Relaxed structures: I4/mmm NbGa3(101) on P2/c ScTaO4(010)

4 cells of NbGa3(101) on 3 of ScTaO4(010), with [11-1] along [001]; the film is strained by +2.7% and +0.1% in the plane and −0.9% along its normal. The learned potential PET-MAD placed the film on the substrate, for up to three pairs of terminations. DFT then relaxed up to 6 Å on each side of the interface, with the rest of the substrate held and the rest of the film rigid, and the same atoms of each slab alone.

The interface (48 Ga, 16 Nb, 96 O, 24 Sc and 24 Ta atoms), relaxed in r2SCAN+rVV10:
208
Lattice="0.1299 5.1068 0 -14.4101 0 0 0 0 50.4" pbc="T T F"
O -10.849 0.28 7.378
O -6.046 0.28 7.378
O -1.242 0.28 7.378
O -13.118 2.287 7.377
O -8.315 2.287 7.377
O -3.511 2.287 7.377
Sc -9.517 3.837 7.987
Sc -4.713 3.837 7.987
Sc 0.09 3.837 7.987
Ta -11.986 1.281 8.465
Ta -7.182 1.281 8.465
Ta -2.379 1.281 8.465
O -10.867 2.829 8.998
O -6.064 2.829 8.998
O -1.26 2.829 8.998
O -12.97 4.843 9.002
O -8.166 4.843 9.002
O -3.363 4.843 9.002
O -13.021 2.269 10.149
O -8.217 2.269 10.149
O -3.414 2.269 10.149
O -10.941 0.292 10.151
O -6.137 0.292 10.151
O -1.334 0.292 10.151
Ta -11.911 3.831 10.61
Ta -7.108 3.831 10.61
Ta -2.304 3.831 10.61
Sc -9.574 1.276 11.369
Sc -4.771 1.276 11.369
Sc 0.033 1.276 11.369
O -10.668 3.024 11.766
O -5.864 3.024 11.766
O -1.061 3.024 11.766
O -13.157 4.637 11.767
O -8.354 4.637 11.767
O -3.55 4.637 11.767
O -10.729 0.482 13.043
O -5.926 0.482 13.043
O -1.123 0.482 13.043
O -13.223 2.072 13.043
O -8.419 2.072 13.043
O -3.616 2.072 13.043
Sc -9.509 3.83 13.399
Sc -4.706 3.83 13.399
Sc 0.097 3.83 13.399
Ta -11.976 1.277 14.223
Ta -7.173 1.277 14.223
Ta -2.369 1.277 14.223
O -10.887 2.881 14.632
O -6.084 2.881 14.632
O -1.281 2.881 14.632
O -12.934 4.779 14.632
O -8.131 4.779 14.632
O -3.328 4.779 14.632
O -10.952 0.328 15.829
O -6.149 0.328 15.829
O -1.346 0.328 15.829
O -12.999 2.226 15.829
O -8.196 2.226 15.829
O -3.393 2.226 15.829
Ta -11.911 3.83 16.238
Ta -7.108 3.83 16.238
Ta -2.304 3.83 16.238
Sc -9.574 1.277 17.062
Sc -4.771 1.277 17.062
Sc 0.033 1.277 17.062
O -10.664 3.035 17.418
O -5.861 3.035 17.418
O -1.058 3.035 17.418
O -13.158 4.625 17.418
O -8.354 4.625 17.418
O -3.551 4.625 17.418
O -10.729 0.482 18.718
O -5.926 0.482 18.718
O -1.123 0.482 18.718
O -13.223 2.072 18.718
O -8.419 2.072 18.718
O -3.616 2.072 18.718
Sc -9.509 3.83 19.074
Sc -4.706 3.83 19.074
Sc 0.097 3.83 19.074
Ta -11.976 1.277 19.898
Ta -7.173 1.277 19.898
Ta -2.369 1.277 19.898
O -10.887 2.881 20.307
O -6.084 2.881 20.307
O -1.281 2.881 20.307
O -12.934 4.779 20.307
O -8.131 4.779 20.307
O -3.328 4.779 20.307
O -10.952 0.328 21.504
O -6.149 0.328 21.504
O -1.346 0.328 21.504
O -12.999 2.226 21.504
O -8.196 2.226 21.504
O -3.393 2.226 21.504
Ta -11.911 3.83 21.913
Ta -7.108 3.83 21.913
Ta -2.304 3.83 21.913
Sc -9.574 1.277 22.737
Sc -4.771 1.277 22.737
Sc 0.033 1.277 22.737
O -10.664 3.035 23.093
O -5.861 3.035 23.093
O -1.058 3.035 23.093
O -13.158 4.625 23.093
O -8.354 4.625 23.093
O -3.551 4.625 23.093
O -10.742 0.475 24.396
O -5.922 0.484 24.37
O -1.136 0.468 24.367
O -13.22 2.078 24.414
O -8.417 2.087 24.371
O -3.636 2.062 24.382
Sc -4.705 3.831 24.729
Sc -9.511 3.824 24.758
Sc 0.085 3.833 24.764
Ta -7.163 1.288 25.539
Ta -2.376 1.266 25.543
Ta -11.971 1.275 25.58
O -1.315 2.853 25.912
O -8.121 4.809 25.907
O -6.062 2.895 25.967
O -3.355 4.761 25.982
O -10.843 2.837 26.06
O -12.973 4.811 26.052
O -1.368 0.296 27.119
O -8.198 2.268 27.133
O -10.939 0.281 27.161
O -6.114 0.349 27.152
O -3.45 2.228 27.183
O -12.978 2.253 27.2
Ta -7.085 3.847 27.548
Ta -2.373 3.832 27.59
Ta -11.916 3.838 27.677
Sc -14.372 1.215 28.219
Sc -9.616 1.345 28.244
Sc -4.796 1.305 28.381
O -0.994 2.953 28.544
O -8.265 4.839 28.606
O -6.012 3.019 28.834
O -3.395 4.767 28.827
O -10.763 2.988 28.949
O -13.01 4.791 28.88
Ga -7.703 0.671 30.374
Ga -0.303 3.105 30.444
Ga -10.877 4.574 30.62
Ga -3.708 1.973 30.735
Nb -6.317 2.99 31.112
Nb -13.608 0.456 31.173
Nb -10.048 1.86 31.212
Nb -2.769 4.373 31.265
Ga -5.44 0.37 31.685
Ga -12.527 3.017 31.854
Ga -1.655 1.685 32.018
Ga -8.788 4.26 31.992
Ga -7.925 1.761 32.867
Ga -0.669 4.32 32.888
Ga -11.625 0.609 32.951
Ga -4.348 3.105 32.951
Ga -3.374 0.496 33.716
Ga -14.089 1.783 33.735
Ga -10.483 3.06 33.733
Ga -6.785 4.307 33.715
Nb -9.486 0.425 34.611
Nb -5.87 1.698 34.622
Nb -2.221 2.993 34.64
Nb -13.002 4.27 34.611
Ga -1.27 0.411 35.444
Ga -8.393 2.955 35.438
Ga -12.03 1.69 35.473
Ga -4.76 4.236 35.469
Ga -7.425 0.376 36.329
Ga -3.79 1.653 36.329
Ga -0.155 2.929 36.329
Ga -10.93 4.206 36.329
Ga -13.583 0.343 37.186
Ga -9.948 1.62 37.186
Ga -6.313 2.897 37.186
Ga -2.678 4.173 37.186
Nb -5.338 0.303 38.047
Nb -1.704 1.58 38.047
Nb -12.478 2.857 38.047
Nb -8.844 4.133 38.047
Ga -11.512 0.269 38.911
Ga -7.877 1.546 38.911
Ga -4.242 2.822 38.911
Ga -0.607 4.099 38.911
Ga -3.256 0.22 39.792
Ga -14.031 1.496 39.792
Ga -10.396 2.773 39.792
Ga -6.761 4.05 39.792
Ga -9.415 0.179 40.57
Ga -5.78 1.456 40.57
Ga -2.145 2.732 40.57
Ga -12.92 4.009 40.57
Nb -1.18 0.165 41.5
Nb -11.956 1.441 41.5
Nb -8.32 2.718 41.5
Nb -4.686 3.995 41.5
Ga -3.674 1.252 42.464
Ga -0.038 2.529 42.464
Ga -10.814 3.805 42.464
Ga -7.179 5.082 42.464
Ga -9.697 0.9 43.086
Ga -6.062 2.177 43.086
Ga -2.427 3.454 43.086
Ga -13.202 4.73 43.086

The strained slab of I4/mmm NbGa3(101) alone (48 Ga and 16 Nb atoms), relaxed in r2SCAN+rVV10:
64
Lattice="0.1299 5.1068 0 -14.4101 0 0 0 0 25.92" pbc="T T F"
Ga -7.522 0.619 6.623
Ga -3.887 1.895 6.623
Ga -0.252 3.172 6.623
Ga -11.027 4.449 6.623
Nb -13.624 0.422 7.53
Nb -9.989 1.699 7.53
Nb -6.354 2.976 7.53
Nb -2.719 4.253 7.53
Ga -5.355 0.326 7.976
Ga -1.72 1.603 7.976
Ga -12.495 2.879 7.976
Ga -8.861 4.156 7.976
Ga -11.54 0.321 9.132
Ga -7.905 1.598 9.132
Ga -4.271 2.875 9.132
Ga -0.636 4.151 9.132
Ga -3.34 0.437 9.944
Ga -14.115 1.714 9.944
Ga -10.48 2.99 9.944
Ga -6.845 4.267 9.944
Nb -9.522 0.422 10.902
Nb -5.887 1.698 10.902
Nb -2.252 2.975 10.902
Nb -13.027 4.252 10.902
Ga -1.283 0.395 11.665
Ga -12.058 1.672 11.665
Ga -8.423 2.949 11.665
Ga -4.788 4.225 11.665
Ga -7.448 0.357 12.585
Ga -3.813 1.634 12.585
Ga -0.178 2.911 12.585
Ga -10.954 4.187 12.585
Ga -13.606 0.324 13.441
Ga -9.971 1.601 13.441
Ga -6.336 2.878 13.441
Ga -2.701 4.155 13.441
Nb -5.361 0.284 14.303
Nb -1.727 1.561 14.303
Nb -12.502 2.838 14.303
Nb -8.867 4.114 14.303
Ga -11.535 0.25 15.166
Ga -7.9 1.527 15.166
Ga -4.265 2.804 15.166
Ga -0.63 4.08 15.166
Ga -3.279 0.201 16.047
Ga -14.054 1.478 16.047
Ga -10.419 2.754 16.047
Ga -6.784 4.031 16.047
Ga -9.438 0.16 16.826
Ga -5.803 1.437 16.826
Ga -2.168 2.713 16.826
Ga -12.943 3.99 16.826
Nb -1.204 0.146 17.755
Nb -11.979 1.423 17.755
Nb -8.344 2.699 17.755
Nb -4.709 3.976 17.755
Ga -3.697 1.233 18.719
Ga -0.062 2.51 18.719
Ga -10.837 3.787 18.719
Ga -7.202 5.063 18.719
Ga -9.72 0.881 19.341
Ga -6.085 2.158 19.341
Ga -2.45 3.435 19.341
Ga -13.225 4.712 19.341

The interface (48 Ga, 16 Nb, 96 O, 24 Sc and 24 Ta atoms), relaxed in r2SCAN+rVV10:
208
Lattice="0.1299 5.1068 0 -14.4101 0 0 0 0 50.4" pbc="T T F"
O -10.849 0.28 7.064
O -6.046 0.28 7.064
O -1.242 0.28 7.064
O -13.118 2.287 7.064
O -8.315 2.287 7.064
O -3.511 2.287 7.064
Sc -9.517 3.837 7.674
Sc -4.713 3.837 7.674
Sc 0.09 3.837 7.674
Ta -11.986 1.281 8.152
Ta -7.182 1.281 8.152
Ta -2.379 1.281 8.152
O -10.867 2.829 8.684
O -6.064 2.829 8.684
O -1.26 2.829 8.684
O -12.97 4.843 8.688
O -8.166 4.843 8.688
O -3.363 4.843 8.688
O -10.941 0.292 9.838
O -6.137 0.292 9.838
O -1.334 0.292 9.838
O -13.021 2.269 9.835
O -8.217 2.269 9.835
O -3.414 2.269 9.835
Ta -11.911 3.831 10.296
Ta -7.108 3.831 10.296
Ta -2.304 3.831 10.296
Sc -9.574 1.276 11.055
Sc -4.771 1.276 11.055
Sc 0.033 1.276 11.055
O -10.668 3.024 11.452
O -5.864 3.024 11.452
O -1.061 3.024 11.452
O -13.157 4.637 11.453
O -8.354 4.637 11.453
O -3.55 4.637 11.453
O -10.729 0.482 12.729
O -5.926 0.482 12.729
O -1.123 0.482 12.729
O -13.223 2.072 12.729
O -8.419 2.072 12.729
O -3.616 2.072 12.729
Sc -9.509 3.83 13.085
Sc -4.706 3.83 13.085
Sc 0.097 3.83 13.085
Ta -11.976 1.277 13.91
Ta -7.173 1.277 13.91
Ta -2.369 1.277 13.91
O -10.887 2.881 14.318
O -6.084 2.881 14.318
O -1.281 2.881 14.318
O -12.934 4.779 14.318
O -8.131 4.779 14.318
O -3.328 4.779 14.318
O -10.952 0.328 15.515
O -6.149 0.328 15.515
O -1.346 0.328 15.515
O -12.999 2.226 15.515
O -8.196 2.226 15.515
O -3.393 2.226 15.515
Ta -11.911 3.83 15.924
Ta -7.108 3.83 15.924
Ta -2.304 3.83 15.924
Sc -9.574 1.277 16.748
Sc -4.771 1.277 16.748
Sc 0.033 1.277 16.748
O -10.664 3.035 17.104
O -5.861 3.035 17.104
O -1.058 3.035 17.104
O -13.158 4.625 17.104
O -8.354 4.625 17.104
O -3.551 4.625 17.104
O -10.729 0.482 18.405
O -5.926 0.482 18.405
O -1.123 0.482 18.405
O -13.223 2.072 18.405
O -8.419 2.072 18.405
O -3.616 2.072 18.405
Sc -9.509 3.83 18.76
Sc -4.706 3.83 18.76
Sc 0.097 3.83 18.76
Ta -11.976 1.277 19.585
Ta -7.173 1.277 19.585
Ta -2.369 1.277 19.585
O -10.887 2.881 19.994
O -6.084 2.881 19.994
O -1.281 2.881 19.994
O -12.934 4.779 19.994
O -8.131 4.779 19.994
O -3.328 4.779 19.994
O -10.952 0.328 21.191
O -6.149 0.328 21.191
O -1.346 0.328 21.191
O -12.999 2.226 21.191
O -8.196 2.226 21.191
O -3.393 2.226 21.191
Ta -11.911 3.83 21.599
Ta -7.108 3.83 21.599
Ta -2.304 3.83 21.599
Sc -9.574 1.277 22.424
Sc -4.771 1.277 22.424
Sc 0.033 1.277 22.424
O -10.664 3.035 22.779
O -5.861 3.035 22.779
O -1.058 3.035 22.779
O -13.158 4.625 22.779
O -8.354 4.625 22.779
O -3.551 4.625 22.779
O -10.714 0.484 24.076
O -5.933 0.484 24.084
O -1.141 0.474 24.065
O -13.215 2.075 24.078
O -8.412 2.081 24.079
O -3.635 2.071 24.069
Sc -14.309 3.834 24.44
Sc -9.515 3.834 24.432
Sc -4.715 3.822 24.433
Ta -11.96 1.289 25.248
Ta -7.159 1.304 25.247
Ta -2.394 1.254 25.239
O -1.311 2.865 25.623
O -12.902 4.786 25.644
O -10.852 2.867 25.669
O -6.103 2.894 25.666
O -8.126 4.798 25.652
O -3.383 4.794 25.663
O -1.345 0.29 26.808
O -12.996 2.246 26.841
O -10.911 0.327 26.895
O -6.14 0.35 26.902
O -8.24 2.246 26.889
O -3.461 2.234 26.873
Ta -11.916 3.841 27.311
Ta -2.295 3.796 27.257
Ta -7.183 3.889 27.28
Sc 0.032 1.281 27.939
Sc -9.569 1.287 28.038
Sc -4.8 1.269 28.07
O -1.181 2.886 28.36
O -13.099 4.712 28.379
O -8.319 4.755 28.432
O -10.764 2.911 28.535
O -5.989 2.96 28.461
O -3.352 4.791 28.542
Ga -6.4 2.781 30.376
Ga -2.875 4.515 30.451
Ga -13.952 1.397 30.599
Ga -10.574 2.925 30.615
Ga -5.5 0.579 31.013
Ga -12.929 3.752 31.251
Ga -2.109 2.132 31.423
Ga -9.164 4.899 31.353
Nb -8.299 2.234 32.166
Nb -0.913 4.753 32.248
Nb -11.771 0.926 32.278
Nb -4.523 3.435 32.289
Ga -7.05 4.728 32.859
Ga -3.682 0.862 33.027
Ga -14.327 2.19 33.078
Ga -10.758 3.468 33.187
Ga -6.152 2.072 33.837
Ga -9.739 0.851 33.942
Ga -13.242 4.699 33.941
Ga -2.478 3.445 33.961
Ga -8.603 3.423 34.746
Ga -1.54 0.852 34.758
Ga -12.29 2.125 34.803
Ga -5.056 4.653 34.781
Nb -7.692 0.829 35.649
Nb -4.067 2.107 35.659
Nb -0.41 3.376 35.664
Nb -11.196 4.676 35.696
Ga -13.868 0.805 36.516
Ga -10.233 2.082 36.516
Ga -6.598 3.359 36.516
Ga -2.963 4.635 36.516
Ga -5.617 0.771 37.373
Ga -1.982 2.048 37.373
Ga -12.757 3.324 37.373
Ga -9.122 4.601 37.373
Ga -11.774 0.738 38.229
Ga -8.139 2.015 38.229
Ga -4.504 3.292 38.229
Ga -0.869 4.569 38.229
Nb -3.54 0.713 39.045
Nb -14.315 1.989 39.045
Nb -10.68 3.266 39.045
Nb -7.045 4.543 39.045
Ga -9.728 0.686 39.986
Ga -6.093 1.962 39.986
Ga -2.458 3.239 39.986
Ga -13.233 4.516 39.986
Ga -1.492 0.731 40.772
Ga -12.267 2.008 40.772
Ga -8.632 3.284 40.772
Ga -4.997 4.561 40.772
Ga -7.693 0.753 41.946
Ga -4.058 2.03 41.946
Ga -0.423 3.306 41.946
Ga -11.198 4.583 41.946
Nb -13.83 0.659 42.426
Nb -10.195 1.936 42.426
Nb -6.56 3.212 42.426
Nb -2.925 4.489 42.426
Ga -5.508 0.402 43.337
Ga -1.873 1.679 43.337
Ga -12.648 2.956 43.337
Ga -9.013 4.232 43.337

The strained slab of I4/mmm NbGa3(101) alone (48 Ga and 16 Nb atoms), relaxed in r2SCAN+rVV10:
64
Lattice="0.1299 5.1068 0 -14.4101 0 0 0 0 25.92" pbc="T T F"
Ga -3.439 0.328 6.563
Ga -14.213 1.602 6.562
Ga -10.578 2.879 6.561
Ga -6.943 4.155 6.561
Ga -5.801 1.164 7.253
Ga -2.164 2.441 7.253
Ga -12.94 3.717 7.253
Ga -9.305 4.994 7.253
Nb -11.877 0.936 8.2
Nb -8.242 2.212 8.2
Nb -4.606 3.489 8.2
Nb -0.972 4.766 8.2
Ga -3.649 0.918 9.095
Ga -0.014 2.194 9.095
Ga -10.789 3.471 9.094
Ga -7.154 4.748 9.094
Ga -9.814 0.9 9.909
Ga -6.179 2.177 9.909
Ga -2.544 3.453 9.909
Ga -13.319 4.73 9.909
Ga -1.57 0.865 10.757
Ga -12.345 2.142 10.757
Ga -8.71 3.418 10.757
Ga -5.075 4.695 10.757
Nb -7.737 0.832 11.63
Nb -4.102 2.109 11.63
Nb -0.467 3.385 11.63
Nb -11.242 4.662 11.63
Ga -13.914 0.808 12.5
Ga -10.279 2.084 12.5
Ga -6.644 3.361 12.5
Ga -3.009 4.638 12.5
Ga -5.663 0.773 13.356
Ga -2.028 2.05 13.356
Ga -12.803 3.327 13.356
Ga -9.168 4.604 13.356
Ga -11.821 0.741 14.213
Ga -8.186 2.017 14.213
Ga -4.551 3.294 14.213
Ga -0.916 4.571 14.213
Nb -3.587 0.715 15.028
Nb 0.048 1.991 15.028
Nb -10.727 3.268 15.028
Nb -7.092 4.545 15.028
Ga -9.775 0.688 15.969
Ga -6.14 1.965 15.969
Ga -2.505 3.241 15.969
Ga -13.28 4.518 15.969
Ga -1.538 0.733 16.755
Ga -12.313 2.01 16.755
Ga -8.678 3.287 16.755
Ga -5.043 4.563 16.755
Ga -7.739 0.755 17.93
Ga -4.104 2.032 17.93
Ga -0.469 3.308 17.93
Ga -11.244 4.585 17.93
Nb -13.876 0.661 18.41
Nb -10.241 1.938 18.41
Nb -6.606 3.215 18.41
Nb -2.971 4.491 18.41
Ga -5.554 0.405 19.32
Ga -1.92 1.681 19.32
Ga -12.695 2.958 19.32
Ga -9.06 4.235 19.32
